Relaxed surfaces of RbHNa2P8Mg8Th6N6 (I4/mmm)

Miller indices refer to the conventional cell with roughly a = 4.1 Å, c = 73.6 Å. A slab's termination, or an adsorbate's site, needn't be the most stable one. Unless it was free, the lattice is the bulk crystal's, which may come from another functional.

A (001) slab (1 H, 8 Mg, 6 N, 2 Na, 8 P, 1 Rb and 6 Th atoms), relaxed in r2SCAN+rVV10 with the first 23 atoms held:
32
Lattice="4.1402 0 0 0 4.1402 0 0 0 50.331" pbc="T T F"
Th 2.07 2.07 13.9
N 2.07 0 15.018
N 0 2.07 15.018
Th 0 0 16.136
P 2.07 2.07 17.984
Mg 2.07 0 19.499
Mg 0 2.07 19.499
P 0 0 21.014
Th 2.07 2.07 22.862
N 2.07 0 23.98
N 0 2.07 23.98
Th 0 0 25.099
P 2.07 2.07 26.946
Mg 2.07 0 28.461
Mg 0 2.07 28.461
P 0 0 29.976
Th 2.07 2.07 31.824
N 2.07 0 32.943
N 0 2.07 32.943
Th 0 0 34.061
P 2.07 2.07 35.916
Mg 2.07 0 37.435
Mg 0 2.07 37.435
Na 0 0 8.015
P 2.07 2.07 8.997
Mg 2.07 0 10.526
Mg 0 2.07 10.526
P 0 0 12.043
P 0 0 38.952
Na 2.07 2.07 39.991
H 2.07 2.07 42.291
Rb 0 0 42.385

A (107) slab (3 H, 24 Mg, 18 N, 6 Na, 24 P, 3 Rb and 18 Th atoms), relaxed in r2SCAN+rVV10 with the first 45 atoms held:
96
Lattice="4.1402 0 0 -2.0701 39.5517 0 0 0 29.7115" pbc="T T F"
Th 0 6.98 12.242
Mg 0 12.948 12.367
P 2.07 24.228 12.359
Na 0 30.381 12.557
N 2.07 8.02 12.651
Th 2.07 36.675 12.81
Mg 0 3.092 12.936
P 2.07 14.358 12.922
P 0 20.643 13.172
N 0 37.716 13.22
P 2.07 4.502 13.491
Mg 2.07 32.777 13.5
Rb 2.07 27.417 13.614
P 0 10.78 13.738
Mg 2.07 22.056 13.729
N 0 17.118 14.009
P 0 34.191 14.057
P 0 0.924 14.307
Mg 2.07 12.19 14.293
Th 2.07 18.158 14.418
N 0 7.262 14.577
Na 0 24.453 14.672
Mg 2.07 2.334 14.862
P 2.07 30.606 14.87
Th 2.07 8.302 14.987
N 2.07 36.957 15.146
Mg 0 32.019 15.426
Th 0 15.319 15.525
H 0 26.658 15.541
Th 0 37.998 15.556
Mg 0 21.298 15.655
N 2.07 16.359 15.935
Th 0 5.463 16.094
Mg 0 11.431 16.219
P 2.07 22.711 16.211
Na 0 28.864 16.409
N 2.07 6.503 16.504
Th 2.07 35.159 16.663
Mg 0 1.575 16.788
P 2.07 12.841 16.774
P 0 19.126 17.024
N 0 36.199 17.072
P 2.07 2.985 17.343
Mg 2.07 31.26 17.353
Rb 2.07 25.9 17.467
Mg 0 24.416 7.944
P 2.07 25.601 8.501
P 0 21.977 9.409
Rb 2.07 28.967 9.411
Mg 2.07 23.406 9.755
P 0 12.085 10.015
Mg 2.07 13.334 10.307
N 0 18.605 10.296
P 0 2.245 10.576
Th 2.07 19.653 10.587
Na 0 25.979 10.665
N 0 8.734 10.83
Mg 2.07 3.484 10.875
P 2.07 32.108 11.048
Th 2.07 9.761 11.162
Mg 0 33.29 11.404
N 2.07 38.44 11.4
H 0 28.241 11.563
Th 0 16.854 11.727
Th 0 39.457 11.737
Mg 0 22.863 11.763
N 2.07 17.859 12.118
Mg 2.07 20.421 17.489
P 0 9.301 17.814
N 0 15.678 17.833
P 0 32.72 17.884
Th 2.07 16.69 18.191
Mg 2.07 10.736 18.279
Na 0 23.244 18.291
N 0 5.834 18.392
P 2.07 39.004 18.383
Th 2.07 6.878 18.757
Mg 2.07 0.893 18.853
P 2.07 29.135 18.96
N 2.07 35.547 18.965
H 0 25.226 19.232
Th 0 36.596 19.319
Th 0 13.941 19.357
Mg 0 30.619 19.411
N 2.07 14.964 19.658
Th 0 4.129 19.938
Na 0 27.408 19.983
N 2.07 5.149 20.236
Mg 0 10.418 20.364
Th 2.07 33.859 20.514
P 2.07 11.688 20.594
N 0 34.872 20.813
Mg 0 0.588 20.94
P 2.07 1.854 21.163
Mg 2.07 30.305 21.479
P 0 31.564 21.73

A (107) slab (3 H, 24 Mg, 18 N, 6 Na, 24 P, 3 Rb and 18 Th atoms), relaxed in r2SCAN+rVV10 with the first 37 atoms held:
96
Lattice="4.1402 0 0 -2.0701 39.5517 0 0 0 28.342" pbc="T T F"
P 2.07 10.569 12.121
Mg 2.07 38.845 12.131
Rb 2.07 33.484 12.245
P 0 16.848 12.368
Mg 2.07 28.124 12.359
N 0 23.185 12.639
P 2.07 0.706 12.687
P 0 6.992 12.937
Mg 2.07 18.257 12.924
Th 2.07 24.225 13.049
N 0 13.329 13.208
Na 0 30.52 13.302
Mg 2.07 8.401 13.492
P 2.07 36.673 13.5
Th 2.07 14.37 13.618
N 0 3.473 13.777
Mg 0 38.086 14.057
Th 2.07 4.514 14.186
Th 0 21.386 14.156
H 0 32.726 14.171
Mg 0 27.365 14.285
N 2.07 22.427 14.565
Th 0 11.53 14.724
Mg 0 17.499 14.85
P 2.07 28.778 14.842
Na 0 34.931 15.039
N 2.07 12.571 15.134
Th 0 1.674 15.293
Mg 0 7.643 15.418
P 2.07 18.908 15.405
N 2.07 2.715 15.703
P 0 25.193 15.655
P 2.07 9.052 15.973
Mg 2.07 37.328 15.983
Rb 2.07 31.967 16.097
P 0 15.331 16.221
Mg 2.07 26.607 16.211
P 0 27.874 7.936
Mg 2.07 29.116 8.211
Rb 2.07 35.417 8.166
P 0 17.967 8.54
Mg 2.07 19.239 8.767
N 0 24.529 8.901
P 0 8.248 9.204
Th 2.07 25.532 9.218
Mg 2.07 9.5 9.473
N 0 14.687 9.481
Na 0 31.822 9.637
P 2.07 38.231 9.662
Th 2.07 15.712 9.776
H 0 34.248 9.878
N 0 4.898 10.073
Mg 0 39.424 10.078
Mg 0 28.75 10.285
Th 2.07 5.917 10.394
Th 0 22.79 10.391
N 2.07 23.834 10.741
P 2.07 30.276 10.73
Mg 0 18.935 10.851
Th 0 12.966 10.96
Na 0 36.486 11.19
N 2.07 13.993 11.316
P 2.07 20.376 11.303
Th 0 3.143 11.525
Mg 0 9.161 11.534
P 0 26.664 11.777
N 2.07 4.158 11.889
N 0 21.761 16.443
P 0 38.815 16.467
Mg 2.07 16.758 16.824
Th 2.07 22.822 16.806
P 0 5.517 17.01
N 0 11.911 17.023
Th 2.07 12.965 17.372
Mg 2.07 6.97 17.486
N 0 2.069 17.587
P 2.07 35.266 17.578
Th 2.07 3.136 17.943
Th 0 20.052 17.964
H 0 31.457 18.011
Mg 0 36.726 18.027
N 2.07 21.045 18.268
Mg 0 25.976 18.281
Na 0 29.137 18.279
Th 0 10.224 18.577
P 2.07 27.082 18.702
Na 0 33.502 18.666
N 2.07 11.233 18.864
Mg 0 16.426 18.907
Th 0 0.413 19.171
P 2.07 17.659 19.151
N 2.07 1.429 19.453
Mg 0 6.664 19.583
P 2.07 7.922 19.795
Mg 2.07 36.424 20.092
P 0 37.689 20.338

A (101) slab (3 H, 24 Mg, 18 N, 6 Na, 24 P, 3 Rb and 18 Th atoms), relaxed in r2SCAN+rVV10 with the first 35 atoms held:
96
Lattice="4.1402 0 0 -2.0701 36.8597 0 0 0 28.1115" pbc="T T F"
Mg 2.07 4.705 11.894
Th 0 8.075 12.084
N 2.07 9.191 12.146
P 0 12.153 12.313
Mg 2.07 13.665 12.398
Th 0 17.023 12.587
N 2.07 18.139 12.65
P 0 21.101 12.816
Mg 2.07 22.613 12.901
Th 0 25.971 13.09
N 2.07 27.087 13.153
P 0 30.056 13.32
Mg 2.07 31.573 13.405
Na 0 34.144 13.55
H 0 36.511 13.683
Na 2.07 2.018 13.816
Mg 0 4.589 13.961
P 2.07 6.106 14.046
N 0 9.075 14.213
Th 2.07 10.191 14.276
Mg 0 13.549 14.465
P 2.07 15.061 14.55
N 0 18.023 14.717
Th 2.07 19.139 14.779
Mg 0 22.497 14.968
P 2.07 24.01 15.053
N 0 26.971 15.22
Th 2.07 28.087 15.283
Mg 0 31.457 15.472
P 2.07 32.973 15.558
Rb 2.07 36.395 15.75
P 0 2.957 15.943
Mg 2.07 4.473 16.028
Th 0 7.842 16.217
N 2.07 8.958 16.28
Th 0 8.323 8.177
N 2.07 9.182 8.169
P 0 12.193 8.238
Mg 2.07 13.477 8.157
Th 0 17.202 8.705
N 2.07 18.076 8.672
P 0 21.148 8.742
Mg 2.07 22.427 8.663
Th 0 26.132 9.211
N 2.07 27.013 9.171
Mg 2.07 31.377 9.173
P 0 30.099 9.259
P 2.07 6.245 9.685
Na 0 34.472 9.716
Mg 0 4.922 9.76
H 0 36.692 9.781
Na 2.07 1.994 9.981
N 0 9.298 10.123
Th 2.07 10.47 10.12
Mg 0 13.707 10.244
P 2.07 15.209 10.244
N 0 18.241 10.621
Th 2.07 19.397 10.603
Mg 0 22.652 10.752
P 2.07 24.16 10.756
N 0 27.183 11.122
Th 2.07 28.336 11.098
P 2.07 33.155 11.237
Mg 0 31.623 11.252
P 0 3.197 11.64
Rb 2.07 36.562 11.748
P 0 11.971 16.571
Mg 2.07 13.477 16.6
N 2.07 17.916 16.746
Th 0 16.766 16.774
P 0 20.939 17.103
Mg 2.07 22.458 17.112
Th 0 25.743 17.302
N 2.07 26.892 17.257
P 0 29.958 17.653
Mg 2.07 31.503 17.685
Na 0 34.097 17.852
P 2.07 6 18.031
H 0 36.362 17.987
Na 2.07 1.884 18.09
Mg 0 4.55 18.138
N 0 9.13 18.206
Th 2.07 9.981 18.193
P 2.07 14.981 18.606
Mg 0 13.704 18.68
N 0 18.089 18.696
Th 2.07 18.977 18.653
P 2.07 23.951 19.124
Mg 0 22.678 19.204
N 0 27.08 19.205
Th 2.07 27.983 19.154
Mg 0 31.68 19.818
P 2.07 32.934 19.772
P 0 2.92 20.066
Mg 2.07 4.224 20.179
Rb 2.07 36.398 20.313

A (103) slab (3 H, 24 Mg, 18 N, 6 Na, 24 P, 3 Rb and 18 Th atoms), relaxed in r2SCAN+rVV10 with the first 35 atoms held:
96
Lattice="4.1402 0 0 -2.0701 37.3218 0 0 0 27.9812" pbc="T T F"
Th 2.07 18.902 11.855
Mg 2.07 31.412 11.866
Th 0 7.515 12.032
N 2.07 8.618 12.219
Na 0 33.951 12.295
Mg 0 22.218 12.414
P 0 11.543 12.712
P 2.07 23.712 12.666
H 0 36.288 12.689
Mg 2.07 13.037 12.964
Na 2.07 1.304 13.084
N 0 26.637 13.16
Th 2.07 27.74 13.346
Mg 0 3.843 13.512
Th 0 16.353 13.524
N 2.07 17.455 13.71
P 2.07 5.342 13.765
Mg 0 31.067 13.908
P 0 20.38 14.203
P 2.07 32.565 14.16
N 0 8.273 14.26
Th 2.07 9.376 14.446
Mg 2.07 21.874 14.456
Rb 2.07 35.944 14.73
Mg 0 12.692 15.005
Th 0 25.19 15.015
N 2.07 26.293 15.201
P 0 2.002 15.301
P 2.07 14.186 15.258
Mg 2.07 3.499 15.553
P 0 29.225 15.696
N 0 17.111 15.751
Th 2.07 18.214 15.937
Mg 2.07 30.723 15.949
Th 0 6.827 16.115
Th 0 8.265 8.16
N 2.07 9.11 8.268
Mg 0 23.035 8.471
Na 0 34.767 8.464
P 0 12.046 8.668
Mg 2.07 13.329 8.736
P 2.07 24.329 8.816
H 0 36.945 8.817
Na 2.07 1.758 9.262
Mg 0 4.682 9.284
N 0 27.445 9.267
P 2.07 6.009 9.351
Th 2.07 28.268 9.469
Th 0 16.966 9.685
N 2.07 17.826 9.758
Mg 0 31.875 9.763
P 2.07 33.234 9.827
N 0 8.959 10.224
P 0 20.925 10.239
Th 2.07 10.129 10.367
Mg 2.07 22.355 10.371
Mg 0 13.326 10.832
Rb 2.07 36.59 10.759
Th 0 25.747 10.913
P 0 2.795 11.007
P 2.07 14.809 11.01
N 2.07 26.928 11.16
Mg 2.07 4.31 11.37
P 0 29.979 11.449
N 0 17.749 11.72
N 2.07 7.98 16.242
Mg 0 21.426 16.592
Na 0 33.293 16.68
P 0 10.912 16.944
P 2.07 22.9 16.908
H 0 35.618 16.973
Mg 2.07 12.4 17.132
N 0 25.964 17.194
Na 2.07 0.671 17.318
Th 2.07 27.148 17.461
Th 0 15.613 17.625
Mg 0 3.342 17.659
P 2.07 4.805 17.708
N 2.07 16.777 17.752
Mg 0 30.463 18.067
N 0 7.905 18.205
Th 2.07 8.764 18.28
P 2.07 31.866 18.284
P 0 19.73 18.622
Mg 2.07 21.075 18.67
Th 0 24.627 18.893
N 2.07 25.433 19.08
Mg 0 12.392 19.229
Rb 2.07 35.355 19.212
P 2.07 13.669 19.296
P 0 1.49 19.378
P 0 28.442 19.575
Mg 2.07 2.769 19.65
N 0 16.642 19.71
Th 2.07 17.507 19.809
Mg 2.07 29.747 19.952

A (105) slab (3 H, 24 Mg, 18 N, 6 Na, 24 P, 3 Rb and 18 Th atoms), relaxed in r2SCAN+rVV10 with the first 49 atoms held:
96
Lattice="4.1402 0 0 -2.0701 38.2294 0 0 0 30.1698" pbc="T T F"
Th 2.07 23.494 12.238
Mg 0 8.355 12.281
P 0 16.085 12.305
H 0 32.064 12.498
P 2.07 9.814 12.692
Mg 2.07 17.543 12.715
Th 0 2.405 12.758
N 2.07 3.481 13.061
Na 0 34.346 13.14
Mg 0 26.743 13.152
N 0 12.669 13.495
Th 0 20.781 13.626
P 2.07 28.204 13.563
Th 2.07 13.746 13.797
Mg 2.07 36.825 13.837
P 0 6.337 13.864
N 2.07 21.857 13.928
P 2.07 0.058 14.249
Mg 2.07 7.795 14.274
Rb 2.07 31.504 14.491
Mg 0 16.983 14.708
P 0 24.72 14.733
N 0 2.921 15.054
P 2.07 18.441 15.118
Mg 2.07 26.182 15.145
Th 0 11.032 15.185
Th 2.07 3.997 15.356
P 2.07 34.803 15.419
N 2.07 12.109 15.487
Na 0 28.661 15.842
Mg 0 36.265 15.83
N 0 21.297 15.921
Th 2.07 22.373 16.224
Mg 0 7.234 16.267
P 0 14.964 16.29
H 0 30.943 16.484
Th 0 1.284 16.744
P 2.07 8.693 16.677
Mg 2.07 16.422 16.701
N 2.07 2.36 17.046
Mg 0 25.622 17.138
Na 0 33.225 17.126
N 0 11.548 17.48
P 2.07 27.083 17.549
Th 0 19.66 17.611
P 0 5.216 17.85
Th 2.07 12.625 17.783
Mg 2.07 35.704 17.823
N 2.07 20.736 17.914
N 0 23.52 8.143
P 0 16.798 8.346
Mg 2.07 18.075 8.429
Th 2.07 24.447 8.521
Mg 0 28.271 9.081
P 2.07 29.436 9.547
N 0 13.62 9.643
Th 2.07 14.654 9.831
Th 0 21.747 9.756
P 0 7.278 10.017
N 2.07 22.834 9.982
Mg 2.07 8.538 10.177
Rb 2.07 32.798 10.178
P 0 25.911 10.538
Mg 0 17.975 10.553
P 2.07 19.505 10.815
Mg 2.07 27.423 11.064
N 0 4.017 11.177
Th 0 12.057 11.306
Th 2.07 5.067 11.416
N 2.07 13.128 11.54
P 2.07 35.928 11.458
Mg 0 37.144 11.721
Na 0 29.888 11.827
N 0 22.42 11.907
P 0 37.218 18.191
Mg 2.07 6.68 18.295
Rb 2.07 30.448 18.393
P 0 23.586 18.554
Mg 0 16.185 18.803
N 0 1.905 18.996
P 2.07 17.432 18.985
Mg 2.07 24.709 19.039
Th 0 9.966 19.13
Th 2.07 2.973 19.236
N 2.07 11.01 19.361
Na 0 27.766 19.511
P 2.07 33.773 19.632
Mg 0 35.28 19.931
H 0 29.918 20.22
Mg 0 6.497 20.393
P 2.07 7.759 20.546
Th 0 0.378 20.711
Na 0 32.096 20.793
N 2.07 1.418 20.897
Mg 2.07 35.179 22.018
P 0 36.463 22.138

A (103) slab (3 H, 24 Mg, 18 N, 6 Na, 24 P, 3 Rb and 18 Th atoms), relaxed in r2SCAN+rVV10 with the first 46 atoms held:
96
Lattice="4.1402 0 0 -2.0701 37.3218 0 0 0 30.2451" pbc="T T F"
Th 2.07 26.362 12.219
Mg 0 2.466 12.385
Th 0 14.975 12.396
P 2.07 3.964 12.638
N 2.07 16.077 12.582
Mg 0 29.689 12.78
P 2.07 31.187 13.033
N 0 6.896 13.132
P 0 19.002 13.076
Th 2.07 7.998 13.318
Mg 2.07 20.496 13.328
Rb 2.07 34.566 13.603
Mg 0 11.314 13.878
Th 0 23.812 13.888
P 2.07 12.808 14.13
N 2.07 24.915 14.074
P 0 0.624 14.173
Mg 2.07 2.121 14.426
N 0 15.733 14.624
P 0 27.847 14.568
Th 2.07 16.836 14.81
Mg 2.07 29.345 14.821
Th 0 5.449 14.988
N 2.07 6.551 15.174
Na 0 31.884 15.25
Mg 0 20.152 15.369
P 2.07 21.645 15.621
H 0 34.222 15.644
P 0 9.476 15.667
Mg 2.07 10.97 15.919
Na 0 36.559 16.039
N 0 24.57 16.115
Th 2.07 25.673 16.301
Mg 0 1.777 16.467
Th 0 14.286 16.479
P 2.07 3.275 16.72
N 2.07 15.389 16.665
Mg 0 29 16.863
P 2.07 30.498 17.115
N 0 6.207 17.215
P 0 18.313 17.158
Th 2.07 7.309 17.401
Mg 2.07 19.807 17.411
Rb 2.07 33.877 17.686
Mg 0 10.625 17.96
Th 0 23.123 17.97
N 0 25.963 8.141
Th 2.07 26.923 8.42
Mg 0 30.764 8.564
P 2.07 31.977 8.89
P 0 19.398 9.039
Mg 2.07 20.677 9.017
Rb 2.07 35.418 9.121
Th 0 24.37 9.935
N 2.07 25.473 10.042
P 0 1.357 10.09
Mg 2.07 2.592 10.25
P 0 28.589 10.274
N 0 16.38 10.638
Mg 2.07 30.149 10.63
Th 2.07 17.442 10.752
Th 0 6.065 11.131
Na 0 32.703 11.075
N 2.07 6.926 11.196
Mg 0 20.733 11.153
P 2.07 22.279 11.263
H 0 34.97 11.378
P 0 10.051 11.708
Mg 2.07 11.312 11.786
Na 0 37.236 11.882
N 0 25.268 12
N 2.07 24.06 17.976
P 2.07 12.177 18.158
P 0 27.112 18.499
P 2.07 37.28 18.45
Mg 2.07 1.486 18.604
N 0 15.154 18.653
Th 2.07 16.246 18.771
Mg 2.07 28.292 18.852
Na 0 31.344 19.031
Th 0 4.765 19.161
N 2.07 5.92 19.237
Mg 0 19.786 19.549
H 0 33.534 19.541
P 2.07 21.033 19.588
Na 0 35.774 19.825
P 0 8.939 19.961
Mg 2.07 10.469 20.101
Th 0 13.825 20.517
N 2.07 14.87 20.594
Mg 0 1.51 20.697
P 2.07 2.794 20.744
N 0 5.904 21.191
Th 2.07 6.803 21.238
Mg 0 10.554 22.203
P 2.07 11.835 22.194

A (101) slab (3 H, 24 Mg, 18 N, 6 Na, 24 P, 3 Rb and 18 Th atoms), relaxed in r2SCAN+rVV10 with the first 36 atoms held:
96
Lattice="4.1402 0 0 -2.0701 36.8597 0 0 0 28.1345" pbc="T T F"
Th 0 17.023 11.854
N 2.07 18.139 11.917
P 0 21.101 12.084
Mg 2.07 22.613 12.169
Th 0 25.971 12.358
N 2.07 27.087 12.42
P 0 30.056 12.587
Mg 2.07 31.573 12.673
Na 0 34.144 12.817
H 0 36.511 12.951
Na 2.07 2.018 13.084
Mg 0 4.589 13.228
P 2.07 6.106 13.314
N 0 9.075 13.481
Th 2.07 10.191 13.543
Mg 0 13.549 13.732
P 2.07 15.061 13.817
N 0 18.023 13.984
Th 2.07 19.139 14.047
Mg 0 22.497 14.236
P 2.07 24.01 14.321
N 0 26.971 14.487
Th 2.07 28.087 14.55
Mg 0 31.457 14.74
P 2.07 32.973 14.825
Rb 2.07 36.395 15.017
P 0 2.957 15.21
Mg 2.07 4.473 15.295
Th 0 7.842 15.485
N 2.07 8.958 15.547
P 0 11.92 15.714
Mg 2.07 13.433 15.799
Th 0 16.79 15.988
N 2.07 17.907 16.051
P 0 20.868 16.217
Mg 2.07 22.381 16.302
Mg 2.07 22.368 7.905
P 0 21.121 8.003
N 2.07 26.964 8.432
Mg 2.07 31.386 8.449
Th 0 26.057 8.492
P 0 30.111 8.537
Na 0 34.504 8.994
Mg 0 5.254 9.052
H 0 36.73 9.052
Na 2.07 2.076 9.245
P 2.07 6.515 9.287
N 0 9.632 9.534
Mg 0 14.201 9.503
Th 2.07 10.513 9.687
P 2.07 15.413 9.724
Th 2.07 19.225 9.901
N 0 18.331 10.009
Mg 0 22.608 10.006
P 2.07 24.148 10.051
Th 2.07 28.307 10.327
N 0 27.165 10.382
Mg 0 31.635 10.525
P 2.07 33.171 10.525
P 0 3.249 10.911
Rb 2.07 36.615 10.978
Mg 2.07 4.767 11.084
Th 0 8.084 11.276
N 2.07 9.218 11.451
P 0 12.227 11.492
Mg 2.07 13.747 11.573
Th 0 25.709 16.522
N 2.07 26.852 16.517
P 0 29.914 16.906
Mg 2.07 31.451 16.935
Na 0 33.997 17.054
H 0 36.272 17.244
Na 2.07 1.678 17.314
Mg 0 4.223 17.475
P 2.07 5.757 17.617
N 0 8.832 17.584
Th 2.07 9.961 17.734
Mg 0 13.288 17.938
N 0 17.961 18.036
Th 2.07 19.047 17.989
P 2.07 14.861 18.133
Mg 0 22.587 18.42
P 2.07 23.824 18.359
Th 2.07 27.924 18.417
N 0 27.018 18.465
Mg 0 31.583 19.067
P 2.07 32.835 19.051
Th 0 7.54 19.345
P 0 2.62 19.428
N 2.07 8.434 19.5
Mg 2.07 3.858 19.583
Rb 2.07 36.128 19.62
P 0 11.593 19.768
Th 0 16.708 19.814
Mg 2.07 12.837 20.01
N 2.07 17.686 19.973

A (105) slab (3 H, 24 Mg, 18 N, 6 Na, 24 P, 3 Rb and 18 Th atoms), relaxed in r2SCAN+rVV10 with the first 35 atoms held:
96
Lattice="4.1402 0 0 -2.0701 38.2294 0 0 0 27.6399" pbc="T T F"
P 2.07 5.663 11.693
Mg 2.07 13.4 11.719
Rb 2.07 37.108 11.936
Mg 0 22.588 12.152
P 0 30.324 12.178
N 0 8.525 12.498
Th 0 16.637 12.629
P 2.07 24.046 12.563
Mg 2.07 31.787 12.589
Th 2.07 9.602 12.801
P 0 2.178 12.863
N 2.07 17.713 12.932
Mg 2.07 3.64 13.275
Na 0 34.266 13.287
N 0 26.902 13.366
Mg 0 12.839 13.712
P 0 20.569 13.735
Th 2.07 27.978 13.668
H 0 36.548 13.928
P 2.07 14.298 14.122
Mg 2.07 22.027 14.145
Th 0 6.889 14.188
N 2.07 7.965 14.491
Na 2.07 0.601 14.57
Mg 0 31.226 14.582
N 0 17.153 14.925
P 2.07 32.688 14.993
Th 0 25.264 15.056
Th 2.07 18.23 15.228
Mg 0 3.08 15.267
P 0 10.82 15.294
N 2.07 26.341 15.359
P 2.07 4.542 15.679
Mg 2.07 12.279 15.704
Rb 2.07 35.987 15.921
Rb 0 0.351 7.718
P 0 31.282 8.196
Mg 0 23.858 8.27
Mg 2.07 32.514 8.396
N 0 9.573 8.689
P 0 3.362 8.829
P 2.07 25.056 8.764
Th 0 17.7 8.855
N 2.07 18.539 9.018
Mg 2.07 4.57 9.145
Th 2.07 10.478 9.051
Na 0 35.198 9.523
H 0 37.668 9.516
Mg 0 13.998 9.628
N 0 28.109 9.559
Th 2.07 29.021 9.742
P 2.07 15.295 9.85
P 0 21.516 9.864
Mg 2.07 22.97 10.116
Th 0 7.823 10.375
N 2.07 8.893 10.531
Mg 0 32.273 10.495
Na 2.07 1.722 10.607
P 2.07 33.829 10.837
N 0 18.227 10.956
Th 0 26.369 10.986
P 0 11.917 11.134
Mg 0 4.159 11.233
Th 2.07 19.429 11.179
N 2.07 27.47 11.425
Mg 0 21.393 16.235
N 0 7.389 16.418
P 0 29.24 16.419
Th 0 15.445 16.697
P 2.07 22.883 16.749
Mg 2.07 30.913 16.808
Th 2.07 8.494 16.874
N 2.07 16.632 16.908
P 0 1.095 16.967
N 0 25.965 17.309
Mg 2.07 2.562 17.351
Th 2.07 27.109 17.48
Mg 0 11.892 17.746
P 2.07 13.329 17.995
H 0 35.674 17.962
Th 0 5.849 18.146
P 0 19.521 18.076
N 2.07 6.77 18.295
Mg 2.07 20.846 18.291
Na 0 37.768 18.334
Na 0 33.552 18.676
N 0 16.306 18.848
Th 0 24.447 18.833
Mg 0 30.373 18.905
Th 2.07 17.166 19.016
P 0 9.792 19.077
N 2.07 25.339 19.177
P 2.07 31.548 19.236
Mg 0 2.404 19.438
P 2.07 3.648 19.6
Mg 2.07 10.992 19.585

A (102) slab (5 H, 40 Mg, 30 N, 10 Na, 40 P, 5 Rb and 30 Th atoms), relaxed in r2SCAN+rVV10 with the first 60 atoms held:
160
Lattice="4.1402 0 0 0 74.0673 0 0 0 26.2376" pbc="T T F"
P 0 60.352 11.23
P 2.07 5.267 11.283
Th 0 25.154 11.437
Th 2.07 44.145 11.49
N 0 8.222 11.615
N 2.07 26.266 11.562
N 0 45.256 11.615
N 2.07 63.3 11.562
Th 2.07 9.333 11.74
Th 0 64.411 11.687
P 0 29.221 11.894
P 2.07 48.203 11.947
Mg 0 12.675 12.116
Mg 2.07 30.73 12.064
Mg 0 49.709 12.116
Mg 2.07 67.764 12.064
P 0 69.273 12.234
P 2.07 14.181 12.286
Na 0 33.289 12.352
Th 2.07 53.051 12.492
N 0 17.128 12.617
H 0 35.645 12.617
N 0 54.162 12.617
Rb 0 72.679 12.617
Th 2.07 18.24 12.742
Na 0 38.001 12.882
P 2.07 57.11 12.949
P 0 2.017 13
Mg 0 21.581 13.118
Mg 0 58.615 13.118
Mg 2.07 3.526 13.17
Mg 2.07 40.56 13.17
P 2.07 23.087 13.288
P 0 42.07 13.34
Th 0 6.88 13.547
Th 2.07 61.957 13.494
N 0 26.034 13.619
N 0 63.068 13.619
N 2.07 7.991 13.672
Th 2.07 27.145 13.744
N 2.07 45.024 13.672
Th 0 46.136 13.797
P 0 10.938 14.004
P 2.07 66.023 13.952
Mg 0 30.499 14.121
Mg 0 67.533 14.121
Mg 2.07 12.444 14.173
Mg 2.07 49.477 14.173
P 2.07 32.008 14.291
P 0 50.983 14.343
Na 2.07 70.092 14.409
Th 0 15.786 14.549
N 2.07 16.897 14.674
Rb 2.07 35.414 14.674
N 2.07 53.93 14.674
H 2.07 72.447 14.674
Th 0 55.042 14.799
Na 2.07 0.736 14.939
P 0 19.844 15.006
P 2.07 38.819 15.057
Mg 2.07 68.229 7.926
Mg 0 13.324 8.087
P 0 69.597 8.085
Rb 0 73.081 8.125
P 2.07 14.671 8.367
Na 0 33.842 8.54
Th 2.07 53.531 8.63
N 0 17.763 8.716
H 0 36.064 8.736
N 0 54.379 8.669
P 0 2.49 8.819
Mg 2.07 3.729 8.919
Th 2.07 18.605 8.879
P 2.07 57.462 8.93
Mg 0 22.52 8.969
Mg 2.07 41.479 9.016
Mg 0 58.755 8.969
Na 0 38.284 9.064
P 2.07 23.787 9.259
P 0 42.716 9.311
Th 2.07 62.394 9.594
N 0 63.223 9.609
Th 0 7.261 9.674
N 2.07 8.144 9.673
N 0 26.723 9.664
N 2.07 45.72 9.73
Th 2.07 27.496 9.755
P 0 11.374 9.924
Mg 0 30.963 9.935
Th 0 46.544 9.853
P 2.07 66.398 9.891
P 2.07 32.392 10.047
Mg 2.07 49.965 9.98
Mg 0 67.885 9.975
Mg 2.07 12.785 10.06
P 0 51.344 10.098
Na 2.07 70.518 10.187
H 2.07 72.908 10.336
Th 0 16.124 10.418
N 2.07 17.334 10.631
N 2.07 54.393 10.623
Na 2.07 1.129 10.727
P 0 20.437 10.733
Rb 2.07 35.86 10.656
Th 0 55.589 10.695
P 2.07 39.356 10.798
Mg 0 3.698 11.048
Mg 2.07 21.922 10.971
Mg 0 40.885 11.029
Mg 2.07 58.84 11.04
Mg 2.07 21.357 15.197
Mg 0 3.189 15.324
Mg 0 40.366 15.261
Mg 2.07 58.27 15.266
P 2.07 4.728 15.537
Th 0 24.606 15.54
P 0 59.751 15.502
N 2.07 25.797 15.61
Th 2.07 43.641 15.637
N 2.07 62.847 15.604
N 0 7.796 15.673
N 0 44.8 15.684
Th 0 64.051 15.818
Th 2.07 8.963 15.889
P 0 28.837 16.11
Mg 0 12.371 16.215
P 2.07 47.83 16.185
Mg 2.07 67.325 16.237
P 2.07 13.806 16.338
Mg 2.07 30.225 16.262
Na 0 33.028 16.321
Mg 0 49.256 16.3
P 0 68.741 16.432
H 0 35.256 16.519
Th 2.07 52.699 16.482
N 0 16.975 16.629
Th 2.07 17.807 16.641
Na 0 37.459 16.647
N 0 53.472 16.572
P 2.07 56.404 16.978
Rb 0 72.147 17
P 0 1.463 17.176
Mg 0 21.44 17.271
P 2.07 22.731 17.308
Mg 0 57.671 17.267
Mg 2.07 2.693 17.41
Th 0 6.454 17.382
Mg 2.07 40.445 17.352
P 0 41.713 17.375
Th 2.07 61.583 17.365
N 0 62.412 17.517
N 2.07 7.333 17.581
N 0 25.815 17.565
Th 2.07 26.665 17.6
N 2.07 44.855 17.636
Th 0 45.743 17.649
P 0 10.516 17.924
P 2.07 65.42 17.911
Mg 2.07 11.845 18.198
Mg 0 66.76 18.212
